Relaxed structures from a DFT study of the reaction As (adatom) + Ge (top layer) → As (top layer) + Ge (adatom) (incorporation of an adatom) on clean Si(001)-2×1, with its top layer of Ge

They can include metastable forms and reference structures, such as a clean host or a free molecule. Learned potentials proposed many of the starting structures, and made any amorphous part.

A slab (AsGe16H32Si96, net moment 1 μB), relaxed in r2SCAN+rVV10 with the first 64 atoms held:
145
Lattice="15.3748 0 0 0 15.3748 0 0 0 22.5" pbc="T T F"
H 1.922 0.789 6
H 5.766 0.789 6
H 9.609 0.789 6
H 13.453 0.789 6
H 1.922 3.055 6
H 5.766 3.055 6
H 9.609 3.055 6
H 13.453 3.055 6
H 1.922 4.633 6
H 5.766 4.633 6
H 9.609 4.633 6
H 13.453 4.633 6
H 1.922 6.899 6
H 5.766 6.899 6
H 9.609 6.899 6
H 13.453 6.899 6
H 1.922 8.476 6
H 5.766 8.476 6
H 9.609 8.476 6
H 13.453 8.476 6
H 1.922 10.742 6
H 5.766 10.742 6
H 9.609 10.742 6
H 13.453 10.742 6
H 1.922 12.32 6
H 5.766 12.32 6
H 9.609 12.32 6
H 13.453 12.32 6
H 1.922 14.586 6
H 5.766 14.586 6
H 9.609 14.586 6
H 13.453 14.586 6
Si 1.922 1.922 6.968
Si 5.766 1.922 6.968
Si 9.609 1.922 6.968
Si 13.453 1.922 6.968
Si 1.922 5.766 6.968
Si 5.766 5.766 6.968
Si 9.609 5.766 6.968
Si 13.453 5.766 6.968
Si 1.922 9.609 6.968
Si 5.766 9.609 6.968
Si 9.609 9.609 6.968
Si 13.453 9.609 6.968
Si 1.922 13.453 6.968
Si 5.766 13.453 6.968
Si 9.609 13.453 6.968
Si 13.453 13.453 6.968
Si 0 1.922 8.327
Si 3.844 1.922 8.327
Si 7.687 1.922 8.327
Si 11.531 1.922 8.327
Si 0 5.766 8.327
Si 3.844 5.766 8.327
Si 7.687 5.766 8.327
Si 11.531 5.766 8.327
Si 0 9.609 8.327
Si 3.844 9.609 8.327
Si 7.687 9.609 8.327
Si 11.531 9.609 8.327
Si 0 13.453 8.327
Si 3.844 13.453 8.327
Si 7.687 13.453 8.327
Si 11.531 13.453 8.327
Si 3.893 0 9.685
Si 7.68 -0.001 9.691
Si 3.865 3.846 9.689
Si 7.645 3.846 9.691
Si 11.545 3.843 9.684
Si 15.323 3.845 9.69
Si 3.89 7.686 9.68
Si 7.66 7.685 9.673
Si 11.574 7.689 9.675
Si 15.372 7.682 9.675
Si 3.864 11.53 9.687
Si 7.636 11.534 9.683
Si 11.542 11.533 9.679
Si 15.338 11.537 9.673
Si 11.573 15.373 9.694
Si 15.351 15.372 9.694
Si 9.618 7.689 10.943
Si 1.942 -0.001 10.965
Si 1.902 3.843 10.964
Si 9.598 3.842 10.975
Si 1.946 7.686 10.967
Si 1.904 11.533 10.963
Si 9.586 11.546 10.962
Si 9.631 15.363 10.993
Si 5.79 0.001 11.118
Si 13.421 3.84 11.128
Si 5.751 3.851 11.132
Si 5.779 7.686 11.114
Si 13.479 7.672 11.087
Si 5.747 11.528 11.127
Si 13.441 11.556 11.088
Si 13.462 15.367 11.139
Si 1.92 1.921 12.301
Si 9.603 1.922 12.318
Si 1.926 5.763 12.304
Si 9.589 5.783 12.281
Si 1.919 9.61 12.299
Si 9.505 9.611 12.253
Si 9.621 13.439 12.336
Si 1.921 13.452 12.304
Si 13.51 9.612 12.424
Si 5.768 1.922 12.518
Si 13.442 1.921 12.533
Si 5.782 5.779 12.528
Si 13.464 5.777 12.52
Si 5.768 9.598 12.516
Si 13.434 13.438 12.543
Si 5.77 13.455 12.514
Si 11.452 9.596 13.548
Si 3.77 1.796 13.791
Si 11.447 1.768 13.82
Si 0.073 2.045 13.795
Si 7.756 2.048 13.809
Si 0.079 5.629 13.801
Si 7.805 5.755 13.782
Si 11.441 5.798 13.778
Si 3.777 5.901 13.797
Si 3.768 9.483 13.788
Si 7.766 9.638 13.801
Si 0.068 9.736 13.791
Si 0.07 13.316 13.795
Si 7.754 13.291 13.804
Si 11.437 13.508 13.846
Si 3.774 13.584 13.793
Ge 2.916 3.849 14.604
Ge 0.93 7.686 14.603
Ge 2.91 11.534 14.605
Ge 0.933 15.367 14.604
Ge 8.612 15.352 14.618
Ge 10.513 3.785 14.654
Ge 10.613 11.481 14.873
Ge 10.64 7.742 14.959
As 8.137 7.695 15.172
Ge 3.316 0.002 15.404
Ge 0.531 3.835 15.412
Ge 8.137 3.902 15.379
Ge 3.312 7.696 15.407
Ge 0.518 11.525 15.409
Ge 8.104 11.455 15.413
Ge 10.993 15.341 15.416
Ge 11.821 9.615 16.083

A slab (AsGe16H32Si96, net moment 1 μB), relaxed in r2SCAN+rVV10 with the first 64 atoms held:
145
Lattice="15.3748 0 0 0 15.3748 0 0 0 22.5" pbc="T T F"
H 1.922 0.789 6
H 5.766 0.789 6
H 9.609 0.789 6
H 13.453 0.789 6
H 1.922 3.055 6
H 5.766 3.055 6
H 9.609 3.055 6
H 13.453 3.055 6
H 1.922 4.633 6
H 5.766 4.633 6
H 9.609 4.633 6
H 13.453 4.633 6
H 1.922 6.899 6
H 5.766 6.899 6
H 9.609 6.899 6
H 13.453 6.899 6
H 1.922 8.476 6
H 5.766 8.476 6
H 9.609 8.476 6
H 13.453 8.476 6
H 1.922 10.742 6
H 5.766 10.742 6
H 9.609 10.742 6
H 13.453 10.742 6
H 1.922 12.32 6
H 5.766 12.32 6
H 9.609 12.32 6
H 13.453 12.32 6
H 1.922 14.586 6
H 5.766 14.586 6
H 9.609 14.586 6
H 13.453 14.586 6
Si 1.922 1.922 6.968
Si 5.766 1.922 6.968
Si 9.609 1.922 6.968
Si 13.453 1.922 6.968
Si 1.922 5.766 6.968
Si 5.766 5.766 6.968
Si 9.609 5.766 6.968
Si 13.453 5.766 6.968
Si 1.922 9.609 6.968
Si 5.766 9.609 6.968
Si 9.609 9.609 6.968
Si 13.453 9.609 6.968
Si 1.922 13.453 6.968
Si 5.766 13.453 6.968
Si 9.609 13.453 6.968
Si 13.453 13.453 6.968
Si 0 1.922 8.327
Si 3.844 1.922 8.327
Si 7.687 1.922 8.327
Si 11.531 1.922 8.327
Si 0 5.766 8.327
Si 3.844 5.766 8.327
Si 7.687 5.766 8.327
Si 11.531 5.766 8.327
Si 0 9.609 8.327
Si 3.844 9.609 8.327
Si 7.687 9.609 8.327
Si 11.531 9.609 8.327
Si 0 13.453 8.327
Si 3.844 13.453 8.327
Si 7.687 13.453 8.327
Si 11.531 13.453 8.327
Si 3.861 0.001 9.686
Si 11.542 -0.001 9.689
Si 3.89 3.845 9.686
Si 7.676 3.845 9.688
Si 11.576 3.845 9.691
Si 15.346 3.848 9.696
Si 3.852 7.685 9.677
Si 7.64 7.686 9.681
Si 11.552 7.685 9.669
Si 15.339 7.678 9.669
Si 3.895 11.532 9.684
Si 7.669 11.534 9.683
Si 11.569 11.533 9.683
Si 15.373 11.539 9.672
Si 7.651 15.37 9.698
Si 15.319 15.373 9.69
Si 9.599 7.685 10.948
Si 1.899 0.001 10.963
Si 1.939 3.845 10.966
Si 9.63 3.848 10.98
Si 1.9 7.685 10.964
Si 1.946 11.532 10.965
Si 9.619 11.538 10.973
Si 9.601 15.358 10.998
Si 5.746 -0.001 11.125
Si 13.419 -0.001 11.131
Si 5.789 3.842 11.12
Si 13.457 3.857 11.148
Si 5.735 7.683 11.102
Si 13.447 7.659 11.081
Si 5.787 11.534 11.122
Si 13.484 11.553 11.082
Si 1.919 1.922 12.3
Si 9.611 1.923 12.312
Si 1.916 5.766 12.305
Si 9.651 5.783 12.297
Si 1.908 9.607 12.298
Si 9.555 9.603 12.268
Si 9.6 13.43 12.348
Si 1.922 13.455 12.301
Si 13.499 9.606 12.397
Si 5.767 1.925 12.521
Si 13.443 1.922 12.531
Si 5.751 5.773 12.508
Si 5.732 9.593 12.497
Si 13.453 13.443 12.529
Si 5.771 13.455 12.525
Si 13.419 5.788 12.556
Si 11.485 9.611 13.576
Si 7.78 5.878 13.734
Si 7.743 9.534 13.731
Si 0.072 1.796 13.795
Si 7.764 1.814 13.804
Si 3.767 2.049 13.792
Si 11.448 2.05 13.813
Si 3.764 5.638 13.801
Si 0.063 5.903 13.797
Si 0.046 9.481 13.778
Si 3.752 9.733 13.789
Si 3.769 13.319 13.794
Si 11.469 13.343 13.847
Si 7.763 13.536 13.809
Si 0.075 13.585 13.794
Si 11.406 5.728 13.861
Ge 0.928 3.851 14.605
Ge 8.657 3.852 14.639
Ge 2.891 7.686 14.607
Ge 0.915 11.525 14.598
Ge 2.91 15.371 14.603
Ge 10.548 0.015 14.651
Ge 8.268 11.504 14.97
Ge 10.728 7.744 15.058
Ge 10.755 11.42 15.144
As 8.194 7.708 15.209
Ge 0.527 0.003 15.408
Ge 3.312 3.84 15.407
Ge 11.028 3.864 15.419
Ge 0.498 7.701 15.405
Ge 3.302 11.524 15.405
Ge 8.165 15.369 15.399
Ge 12.172 9.548 15.994

A slab (AsGe16H32Si96, net moment 1 μB), relaxed in r2SCAN+rVV10 with the first 64 atoms held:
145
Lattice="15.3748 0 0 0 15.3748 0 0 0 22.5" pbc="T T F"
H 1.922 0.789 6
H 5.766 0.789 6
H 9.609 0.789 6
H 13.453 0.789 6
H 1.922 3.055 6
H 5.766 3.055 6
H 9.609 3.055 6
H 13.453 3.055 6
H 1.922 4.633 6
H 5.766 4.633 6
H 9.609 4.633 6
H 13.453 4.633 6
H 1.922 6.899 6
H 5.766 6.899 6
H 9.609 6.899 6
H 13.453 6.899 6
H 1.922 8.476 6
H 5.766 8.476 6
H 9.609 8.476 6
H 13.453 8.476 6
H 1.922 10.742 6
H 5.766 10.742 6
H 9.609 10.742 6
H 13.453 10.742 6
H 1.922 12.32 6
H 5.766 12.32 6
H 9.609 12.32 6
H 13.453 12.32 6
H 1.922 14.586 6
H 5.766 14.586 6
H 9.609 14.586 6
H 13.453 14.586 6
Si 1.922 1.922 6.968
Si 5.766 1.922 6.968
Si 9.609 1.922 6.968
Si 13.453 1.922 6.968
Si 1.922 5.766 6.968
Si 5.766 5.766 6.968
Si 9.609 5.766 6.968
Si 13.453 5.766 6.968
Si 1.922 9.609 6.968
Si 5.766 9.609 6.968
Si 9.609 9.609 6.968
Si 13.453 9.609 6.968
Si 1.922 13.453 6.968
Si 5.766 13.453 6.968
Si 9.609 13.453 6.968
Si 13.453 13.453 6.968
Si 0 1.922 8.327
Si 3.844 1.922 8.327
Si 7.687 1.922 8.327
Si 11.531 1.922 8.327
Si 0 5.766 8.327
Si 3.844 5.766 8.327
Si 7.687 5.766 8.327
Si 11.531 5.766 8.327
Si 0 9.609 8.327
Si 3.844 9.609 8.327
Si 7.687 9.609 8.327
Si 11.531 9.609 8.327
Si 0 13.453 8.327
Si 3.844 13.453 8.327
Si 7.687 13.453 8.327
Si 11.531 13.453 8.327
Si 3.861 -0.001 9.686
Si 7.651 0.005 9.698
Si 11.542 0.001 9.689
Si 15.32 0.002 9.69
Si 3.895 3.843 9.685
Si 7.668 3.84 9.682
Si 11.569 3.842 9.683
Si 15.372 3.836 9.672
Si 3.852 7.69 9.677
Si 7.64 7.689 9.68
Si 11.553 7.69 9.669
Si 15.339 7.697 9.669
Si 3.891 11.53 9.686
Si 7.677 11.529 9.688
Si 11.576 11.53 9.691
Si 15.347 11.527 9.697
Si 9.599 7.691 10.947
Si 1.899 -0.001 10.963
Si 9.601 0.016 10.997
Si 1.945 3.842 10.965
Si 9.618 3.838 10.972
Si 1.9 7.689 10.964
Si 1.939 11.529 10.966
Si 9.631 11.528 10.981
Si 5.746 0 11.125
Si 13.419 0.001 11.131
Si 5.787 3.84 11.122
Si 13.484 3.822 11.082
Si 5.734 7.691 11.102
Si 13.447 7.716 11.081
Si 5.79 11.532 11.12
Si 13.457 11.518 11.148
Si 1.921 1.92 12.301
Si 9.6 1.945 12.345
Si 1.908 5.767 12.298
Si 9.555 5.773 12.267
Si 1.916 9.608 12.305
Si 9.652 9.591 12.298
Si 1.919 13.452 12.3
Si 9.61 13.453 12.314
Si 13.498 5.769 12.396
Si 5.77 1.919 12.526
Si 13.453 1.932 12.528
Si 5.731 5.781 12.496
Si 5.75 9.601 12.508
Si 5.767 13.449 12.52
Si 13.444 13.453 12.53
Si 13.419 9.587 12.557
Si 11.485 5.766 13.576
Si 7.743 5.842 13.729
Si 7.78 9.496 13.733
Si 0.075 1.787 13.794
Si 7.764 1.836 13.808
Si 11.468 2.03 13.844
Si 3.769 2.058 13.795
Si 3.751 5.644 13.789
Si 0.045 5.891 13.778
Si 0.063 9.47 13.798
Si 3.764 9.74 13.802
Si 3.767 13.328 13.792
Si 11.449 13.324 13.815
Si 0.072 13.576 13.795
Si 7.762 13.561 13.804
Si 11.406 9.645 13.861
Ge 2.909 0.006 14.603
Ge 0.914 3.847 14.597
Ge 2.89 7.691 14.606
Ge 0.928 11.522 14.605
Ge 8.656 11.522 14.638
Ge 10.549 15.358 14.652
Ge 8.273 3.87 14.96
Ge 10.756 3.954 15.14
Ge 10.727 7.63 15.061
As 8.193 7.667 15.21
Ge 8.166 0.006 15.4
Ge 3.301 3.853 15.405
Ge 0.498 7.671 15.405
Ge 3.312 11.537 15.408
Ge 11.027 11.509 15.418
Ge 0.527 15.369 15.409
Ge 12.172 5.825 15.994

A slab (AsGe16H32Si96, net moment 1 μB), relaxed in r2SCAN+rVV10 with the first 64 atoms held:
145
Lattice="15.3748 0 0 0 15.3748 0 0 0 22.5" pbc="T T F"
H 1.922 0.789 6
H 5.766 0.789 6
H 9.609 0.789 6
H 13.453 0.789 6
H 1.922 3.055 6
H 5.766 3.055 6
H 9.609 3.055 6
H 13.453 3.055 6
H 1.922 4.633 6
H 5.766 4.633 6
H 9.609 4.633 6
H 13.453 4.633 6
H 1.922 6.899 6
H 5.766 6.899 6
H 9.609 6.899 6
H 13.453 6.899 6
H 1.922 8.476 6
H 5.766 8.476 6
H 9.609 8.476 6
H 13.453 8.476 6
H 1.922 10.742 6
H 5.766 10.742 6
H 9.609 10.742 6
H 13.453 10.742 6
H 1.922 12.32 6
H 5.766 12.32 6
H 9.609 12.32 6
H 13.453 12.32 6
H 1.922 14.586 6
H 5.766 14.586 6
H 9.609 14.586 6
H 13.453 14.586 6
Si 1.922 1.922 6.968
Si 5.766 1.922 6.968
Si 9.609 1.922 6.968
Si 13.453 1.922 6.968
Si 1.922 5.766 6.968
Si 5.766 5.766 6.968
Si 9.609 5.766 6.968
Si 13.453 5.766 6.968
Si 1.922 9.609 6.968
Si 5.766 9.609 6.968
Si 9.609 9.609 6.968
Si 13.453 9.609 6.968
Si 1.922 13.453 6.968
Si 5.766 13.453 6.968
Si 9.609 13.453 6.968
Si 13.453 13.453 6.968
Si 0 1.922 8.327
Si 3.844 1.922 8.327
Si 7.687 1.922 8.327
Si 11.531 1.922 8.327
Si 0 5.766 8.327
Si 3.844 5.766 8.327
Si 7.687 5.766 8.327
Si 11.531 5.766 8.327
Si 0 9.609 8.327
Si 3.844 9.609 8.327
Si 7.687 9.609 8.327
Si 11.531 9.609 8.327
Si 0 13.453 8.327
Si 3.844 13.453 8.327
Si 7.687 13.453 8.327
Si 11.531 13.453 8.327
Si 3.877 0.006 9.666
Si 7.675 0.002 9.68
Si 11.581 0.003 9.685
Si 15.365 0.002 9.675
Si 3.874 3.841 9.698
Si 7.649 3.842 9.694
Si 11.537 3.84 9.694
Si 15.325 3.845 9.686
Si 3.889 7.69 9.681
Si 7.673 7.69 9.69
Si 11.575 7.692 9.691
Si 15.362 7.689 9.682
Si 3.848 11.52 9.674
Si 7.65 11.53 9.683
Si 11.55 11.529 9.679
Si 15.326 11.528 9.682
Si 1.941 0.002 10.96
Si 9.63 0.017 10.972
Si 1.904 3.844 10.965
Si 9.587 3.835 10.999
Si 1.943 7.688 10.965
Si 9.626 7.711 10.987
Si 1.899 11.529 10.965
Si 9.602 11.535 10.968
Si 5.767 0.011 11.076
Si 13.488 0.004 11.104
Si 5.768 3.834 11.148
Si 13.427 3.851 11.122
Si 5.779 7.691 11.115
Si 13.479 7.693 11.114
Si 5.736 11.494 11.087
Si 13.432 11.525 11.112
Si 1.921 1.92 12.301
Si 1.92 5.766 12.301
Si 9.606 5.772 12.31
Si 1.916 9.608 12.305
Si 9.577 9.642 12.335
Si 1.933 13.456 12.293
Si 9.671 13.463 12.285
Si 9.59 1.917 12.355
Si 5.716 13.44 12.401
Si 5.765 1.888 12.535
Si 13.462 1.92 12.505
Si 5.758 5.779 12.522
Si 13.448 5.782 12.515
Si 5.764 9.6 12.535
Si 13.444 9.607 12.517
Si 13.486 13.455 12.488
Si 7.728 13.384 13.578
Si 11.481 1.741 13.792
Si 3.766 1.775 13.796
Si 7.749 1.792 13.849
Si 0.074 2.05 13.792
Si 0.069 5.645 13.789
Si 3.764 5.895 13.798
Si 7.771 5.891 13.765
Si 11.45 5.959 13.795
Si 3.765 9.465 13.798
Si 11.441 9.459 13.799
Si 7.764 9.566 13.824
Si 0.066 9.742 13.797
Si 0.09 13.33 13.78
Si 3.791 13.573 13.774
Si 11.51 13.627 13.77
Ge 0.945 0.002 14.604
Ge 2.914 3.834 14.598
Ge 10.76 3.847 14.554
Ge 0.928 7.693 14.609
Ge 2.926 11.527 14.593
Ge 10.715 11.56 14.564
Ge 8.334 3.86 14.926
Ge 8.538 15.236 15.115
As 8.181 7.701 15.248
Ge 8.297 11.546 15.159
Ge 0.529 3.847 15.398
Ge 3.31 7.682 15.419
Ge 10.812 7.706 15.417
Ge 0.54 11.542 15.399
Ge 11.075 15.35 15.433
Ge 3.34 15.35 15.405
Ge 6.934 13.542 15.952

A slab (AsGe16H32Si96, net moment 1 μB), relaxed in r2SCAN+rVV10 with the first 64 atoms held:
145
Lattice="15.3748 0 0 0 15.3748 0 0 0 22.5" pbc="T T F"
H 1.922 0.789 6
H 5.766 0.789 6
H 9.609 0.789 6
H 13.453 0.789 6
H 1.922 3.055 6
H 5.766 3.055 6
H 9.609 3.055 6
H 13.453 3.055 6
H 1.922 4.633 6
H 5.766 4.633 6
H 9.609 4.633 6
H 13.453 4.633 6
H 1.922 6.899 6
H 5.766 6.899 6
H 9.609 6.899 6
H 13.453 6.899 6
H 1.922 8.476 6
H 5.766 8.476 6
H 9.609 8.476 6
H 13.453 8.476 6
H 1.922 10.742 6
H 5.766 10.742 6
H 9.609 10.742 6
H 13.453 10.742 6
H 1.922 12.32 6
H 5.766 12.32 6
H 9.609 12.32 6
H 13.453 12.32 6
H 1.922 14.586 6
H 5.766 14.586 6
H 9.609 14.586 6
H 13.453 14.586 6
Si 1.922 1.922 6.968
Si 5.766 1.922 6.968
Si 9.609 1.922 6.968
Si 13.453 1.922 6.968
Si 1.922 5.766 6.968
Si 5.766 5.766 6.968
Si 9.609 5.766 6.968
Si 13.453 5.766 6.968
Si 1.922 9.609 6.968
Si 5.766 9.609 6.968
Si 9.609 9.609 6.968
Si 13.453 9.609 6.968
Si 1.922 13.453 6.968
Si 5.766 13.453 6.968
Si 9.609 13.453 6.968
Si 13.453 13.453 6.968
Si 0 1.922 8.327
Si 3.844 1.922 8.327
Si 7.687 1.922 8.327
Si 11.531 1.922 8.327
Si 0 5.766 8.327
Si 3.844 5.766 8.327
Si 7.687 5.766 8.327
Si 11.531 5.766 8.327
Si 0 9.609 8.327
Si 3.844 9.609 8.327
Si 7.687 9.609 8.327
Si 11.531 9.609 8.327
Si 0 13.453 8.327
Si 3.844 13.453 8.327
Si 7.687 13.453 8.327
Si 11.531 13.453 8.327
Si 3.862 0 9.687
Si 7.637 0.003 9.688
Si 11.531 0.002 9.688
Si 15.334 0.007 9.674
Si 3.892 3.845 9.684
Si 7.675 3.842 9.687
Si 11.578 3.84 9.689
Si 15.353 3.841 9.692
Si 3.86 7.688 9.682
Si 7.646 7.691 9.687
Si 11.553 7.689 9.678
Si 15.326 7.689 9.688
Si -0.001 11.525 9.674
Si 3.897 11.529 9.684
Si 7.663 11.526 9.68
Si 11.571 11.532 9.68
Si 1.9 0 10.962
Si 1.942 3.841 10.965
Si 9.632 3.806 10.978
Si 1.903 7.688 10.964
Si 9.606 7.709 10.963
Si 1.949 11.532 10.966
Si 9.619 11.549 10.959
Si 9.577 15.373 10.985
Si 13.437 0.022 11.089
Si 5.789 3.841 11.12
Si 13.464 3.829 11.137
Si 5.745 7.7 11.117
Si 13.424 7.688 11.125
Si 5.784 11.533 11.125
Si 13.483 11.519 11.084
Si 5.743 15.367 11.127
Si 1.92 1.919 12.303
Si 1.92 5.765 12.298
Si 9.618 5.764 12.255
Si 1.929 9.608 12.301
Si 9.592 9.634 12.296
Si 9.476 13.449 12.303
Si 1.913 13.455 12.302
Si 9.627 1.904 12.351
Si 13.496 13.454 12.425
Si 5.768 1.921 12.514
Si 13.432 1.905 12.548
Si 5.747 5.776 12.504
Si 13.455 5.765 12.521
Si 5.785 9.606 12.526
Si 13.47 9.621 12.516
Si 5.783 13.448 12.529
Si 11.445 13.452 13.554
Si 7.778 5.837 13.728
Si 7.746 1.744 13.81
Si 0.069 1.781 13.795
Si 3.771 2.047 13.792
Si 3.763 5.641 13.799
Si 11.44 5.583 13.777
Si 0.077 5.888 13.797
Si 0.084 9.481 13.797
Si 3.78 9.747 13.795
Si 7.798 9.692 13.786
Si 11.462 9.769 13.796
Si 3.772 13.325 13.779
Si 0.056 13.58 13.79
Si 11.44 1.966 13.86
Si 7.739 13.409 13.864
Ge 10.638 7.675 14.549
Ge 0.934 3.831 14.603
Ge 8.622 3.786 14.627
Ge 2.91 7.699 14.603
Ge 0.932 11.537 14.605
Ge 2.909 15.37 14.604
Ge 10.648 15.321 14.931
Ge 10.569 11.646 15.021
As 8.252 7.711 15.154
Ge 3.316 3.84 15.406
Ge 11.003 3.819 15.419
Ge 0.526 7.684 15.409
Ge 3.318 11.543 15.405
Ge 8.035 11.512 15.401
Ge 8.123 15.288 15.403
Ge 0.515 15.365 15.409
Ge 11.929 13.467 16.046

A slab (AsGe16H32Si96, net moment 1 μB), relaxed in r2SCAN+rVV10 with the first 64 atoms held:
145
Lattice="15.3748 0 0 0 15.3748 0 0 0 22.5" pbc="T T F"
H 1.922 0.789 6
H 5.766 0.789 6
H 9.609 0.789 6
H 13.453 0.789 6
H 1.922 3.055 6
H 5.766 3.055 6
H 9.609 3.055 6
H 13.453 3.055 6
H 1.922 4.633 6
H 5.766 4.633 6
H 9.609 4.633 6
H 13.453 4.633 6
H 1.922 6.899 6
H 5.766 6.899 6
H 9.609 6.899 6
H 13.453 6.899 6
H 1.922 8.476 6
H 5.766 8.476 6
H 9.609 8.476 6
H 13.453 8.476 6
H 1.922 10.742 6
H 5.766 10.742 6
H 9.609 10.742 6
H 13.453 10.742 6
H 1.922 12.32 6
H 5.766 12.32 6
H 9.609 12.32 6
H 13.453 12.32 6
H 1.922 14.586 6
H 5.766 14.586 6
H 9.609 14.586 6
H 13.453 14.586 6
Si 1.922 1.922 6.968
Si 5.766 1.922 6.968
Si 9.609 1.922 6.968
Si 13.453 1.922 6.968
Si 1.922 5.766 6.968
Si 5.766 5.766 6.968
Si 9.609 5.766 6.968
Si 13.453 5.766 6.968
Si 1.922 9.609 6.968
Si 5.766 9.609 6.968
Si 9.609 9.609 6.968
Si 13.453 9.609 6.968
Si 1.922 13.453 6.968
Si 5.766 13.453 6.968
Si 9.609 13.453 6.968
Si 13.453 13.453 6.968
Si 0 1.922 8.327
Si 3.844 1.922 8.327
Si 7.687 1.922 8.327
Si 11.531 1.922 8.327
Si 0 5.766 8.327
Si 3.844 5.766 8.327
Si 7.687 5.766 8.327
Si 11.531 5.766 8.327
Si 0 9.609 8.327
Si 3.844 9.609 8.327
Si 7.687 9.609 8.327
Si 11.531 9.609 8.327
Si 0 13.453 8.327
Si 3.844 13.453 8.327
Si 7.687 13.453 8.327
Si 11.531 13.453 8.327
Si 3.88 -0.001 9.688
Si 7.657 0.005 9.69
Si 15.367 -0.001 9.69
Si 3.856 3.847 9.686
Si 7.652 3.838 9.675
Si 11.542 3.841 9.678
Si 15.32 3.844 9.686
Si 3.882 7.689 9.675
Si 7.691 7.692 9.67
Si 11.587 7.686 9.676
Si 15.361 7.691 9.68
Si 3.864 11.526 9.693
Si 7.64 11.532 9.69
Si 11.545 11.535 9.685
Si 15.332 11.526 9.696
Si 11.578 15.373 9.682
Si 1.944 0.008 10.992
Si 1.895 3.82 10.97
Si 9.592 3.85 10.967
Si 1.937 7.668 10.969
Si 9.643 7.691 10.959
Si 1.911 11.514 10.989
Si 9.591 11.528 10.97
Si 9.624 15.366 10.957
Si 5.765 0.012 11.131
Si 5.762 3.835 11.097
Si 13.416 3.838 11.114
Si 5.795 7.729 11.065
Si 13.477 7.697 11.107
Si 5.747 11.53 11.136
Si 13.427 11.53 11.123
Si 13.476 15.363 11.112
Si 1.944 1.928 12.34
Si 9.62 1.922 12.286
Si 1.859 5.745 12.297
Si 9.605 5.761 12.309
Si 1.948 9.571 12.332
Si 9.599 9.602 12.288
Si 1.923 13.444 12.315
Si 9.608 13.457 12.308
Si 5.803 5.803 12.404
Si 5.693 1.94 12.535
Si 13.462 1.906 12.501
Si 13.417 5.777 12.487
Si 5.815 9.601 12.532
Si 13.431 9.608 12.518
Si 13.451 13.45 12.526
Si 5.759 13.461 12.523
Si 3.799 5.84 13.594
Si 7.724 1.96 13.733
Si 7.752 5.919 13.739
Si 11.469 1.761 13.777
Si 0.069 2.042 13.788
Si 0.009 5.575 13.777
Si 11.45 5.969 13.795
Si 3.822 9.514 13.822
Si 11.424 9.477 13.788
Si 7.824 9.615 13.789
Si 0.065 9.73 13.789
Si 0.075 13.321 13.805
Si 7.751 13.293 13.802
Si 3.771 13.613 13.811
Si 11.453 13.578 13.805
Si 3.722 1.92 13.88
Ge 10.743 3.867 14.547
Ge 0.942 0.001 14.612
Ge 0.796 7.636 14.593
Ge 10.562 11.526 14.589
Ge 2.915 11.564 14.64
Ge 8.637 15.328 14.634
Ge 8.312 3.923 14.959
Ge 2.985 3.923 15.063
Ge 3.211 7.623 15.23
As 8.164 7.725 15.205
Ge 3.314 0.038 15.416
Ge 11.025 -0.001 15.424
Ge 0.458 3.831 15.411
Ge 10.794 7.718 15.399
Ge 0.525 11.518 15.412
Ge 8.19 11.464 15.364
Ge 4.59 5.579 15.943
